Relaxed point defects in BaO (P63/mmc)

Each is one defect in a periodic cell, named by the atoms that it adds and removes. Nearby atoms may have rearranged, and its site needn't be the most stable one. Unless it was free, the lattice is the bulk crystal's, which may come from another functional.

One interstitial Al atom (AlBa24O24, charge +3), loosely relaxed in r2SCAN:
49
Lattice="7.5737 0 -6.6163 -3.7868 6.559 -6.6163 3.7868 6.559 6.6163" pbc="T T T"
O 4.793 7.162 -10.984
O 0.228 6.473 -9.906
Ba 5.725 7.697 -8.28
Ba 3.713 4.314 -8.145
Ba 1.586 7.714 -7.948
O 3.74 6.674 -6.878
O 7.494 6.513 -6.605
O 5.699 9.877 -6.559
O 5.528 3.342 -6.466
O -0.73 6.78 -6.544
O 1.698 9.793 -6.435
Al -2.35 7.443 -6.089
Ba 3.779 2.162 -5.008
Ba 5.569 5.598 -4.996
Ba 5.824 12.071 -4.97
Ba 7.543 8.687 -4.924
Ba 3.789 8.806 -4.904
Ba 1.961 5.461 -4.839
Ba -1.508 5.012 -4.658
Ba -0.036 8.753 -4.622
Ba 7.321 2.747 -4.543
O 1.785 3.403 -3.34
O 7.539 6.408 -3.305
O 3.785 6.568 -3.347
O 5.682 9.913 -3.299
O 9.486 3.496 -3.196
O 0.19 6.448 -3.231
O 1.958 9.819 -3.192
O 9.361 9.705 -3.074
O 5.399 3.197 -3.015
Ba 1.899 1.076 -2.297
Ba 5.695 7.621 -1.695
Ba 9.462 7.59 -1.652
Ba 3.761 10.915 -1.678
Ba 3.665 4.336 -1.579
Ba 1.921 7.597 -1.58
Ba 0.061 10.933 -1.569
Ba -0.038 4.245 -1.48
Ba 7.549 4.393 -1.472
O 3.886 6.493 -0.042
O 5.674 9.823 0.003
O 1.586 2.616 0.081
O 7.649 6.496 0.073
O 1.889 9.704 0.111
Ba 3.81 8.625 1.494
Ba 5.718 5.372 1.601
Ba 1.899 5.499 1.745
O 3.739 6.497 3.178
O 3.927 6.636 6.323

One interstitial Al atom (AlBa24O24, charge +1), loosely relaxed in r2SCAN:
49
Lattice="7.5737 0 -6.6163 -3.7868 6.559 -6.6163 3.7868 6.559 6.6163" pbc="T T T"
O 3.626 6.511 -9.882
O 5.705 3.186 -9.756
Ba 5.668 7.669 -8.364
Ba 3.73 4.383 -8.219
Ba 1.783 7.694 -8.167
O -0.432 6.81 -6.768
O 7.528 6.532 -6.62
O 3.747 6.613 -6.628
O 5.711 9.846 -6.62
O 5.645 3.32 -6.536
O 1.922 9.85 -6.528
Al -1.905 7.672 -6.206
Ba 3.799 2.244 -5.093
Ba 5.626 5.518 -4.965
Ba 7.55 8.708 -4.971
Ba 3.825 8.759 -4.967
Ba 1.87 5.503 -4.923
Ba 5.696 12.029 -4.918
Ba 7.37 2.269 -4.665
Ba -1.912 5.282 -4.658
Ba 0.159 8.868 -4.65
O 1.888 3.416 -3.419
O 3.874 13.08 -3.426
O 9.471 3.446 -3.26
O 0.108 6.471 -3.266
O 3.736 6.552 -3.313
O 7.593 6.565 -3.319
O 5.669 9.88 -3.322
O 5.58 3.341 -3.13
O 1.968 9.931 -3.12
Ba 1.871 1.107 -2.413
Ba 5.667 7.664 -1.719
Ba 0.009 4.304 -1.553
Ba 3.735 4.34 -1.637
Ba 7.585 4.426 -1.603
Ba 1.888 7.633 -1.604
Ba 9.505 7.66 -1.637
Ba 0.044 10.999 -1.55
Ba 3.764 11.009 -1.636
O 1.883 2.82 -0.152
O 0.393 0.256 -0.132
O 3.79 6.535 -0.02
O 7.569 6.619 -0.019
O 5.624 9.843 -0.021
O 1.881 9.824 0.089
Ba 5.686 5.432 1.518
Ba 3.723 8.751 1.515
Ba 1.861 5.447 1.701
O 3.663 6.492 3.207

One interstitial Al atom (AlBa24O24, charge +2, atomic moments summing to 0.5 μB), loosely relaxed in r2SCAN:
49
Lattice="7.5737 0 -6.6163 -3.7868 6.559 -6.6163 3.7868 6.559 6.6163" pbc="T T T"
O 3.691 6.548 -9.896
O 5.686 3.211 -9.766
Ba 3.727 4.402 -8.21
Ba 1.796 7.686 -8.156
Ba 5.663 7.666 -8.237
O -0.426 6.807 -6.753
O 7.529 6.534 -6.613
O 3.754 6.615 -6.613
O 5.711 9.846 -6.614
O 5.67 3.305 -6.526
O 1.891 9.842 -6.525
Al -1.908 7.665 -6.334
Ba 3.809 2.243 -5.122
Ba 1.859 5.518 -4.921
Ba 5.642 5.501 -4.942
Ba 7.552 8.725 -4.943
Ba 3.807 8.765 -4.945
Ba 5.718 12.037 -4.922
Ba 7.409 2.283 -4.636
Ba -1.899 5.303 -4.638
Ba 0.134 8.851 -4.636
O 1.875 3.434 -3.412
O 3.898 13.066 -3.415
O 9.477 3.377 -3.277
O 0.046 6.513 -3.281
O 3.734 6.545 -3.311
O 7.603 6.555 -3.312
O 5.661 9.899 -3.313
O 5.589 3.314 -3.149
O 1.942 9.908 -3.149
Ba 1.875 1.104 -2.494
Ba 5.665 7.665 -1.722
Ba 3.735 4.341 -1.648
Ba 7.594 4.418 -1.594
Ba 1.885 7.619 -1.592
Ba 9.508 7.656 -1.646
Ba 3.75 11 -1.647
Ba 0.009 4.308 -1.542
Ba 0.043 11.006 -1.541
O 0.393 0.252 -0.131
O 1.881 2.819 -0.138
O 3.791 6.541 -0.02
O 7.573 6.606 -0.021
O 5.629 9.848 -0.023
O 1.866 9.844 0.091
Ba 5.686 5.423 1.494
Ba 3.717 8.769 1.49
Ba 1.853 5.435 1.695
O 3.648 6.492 3.203
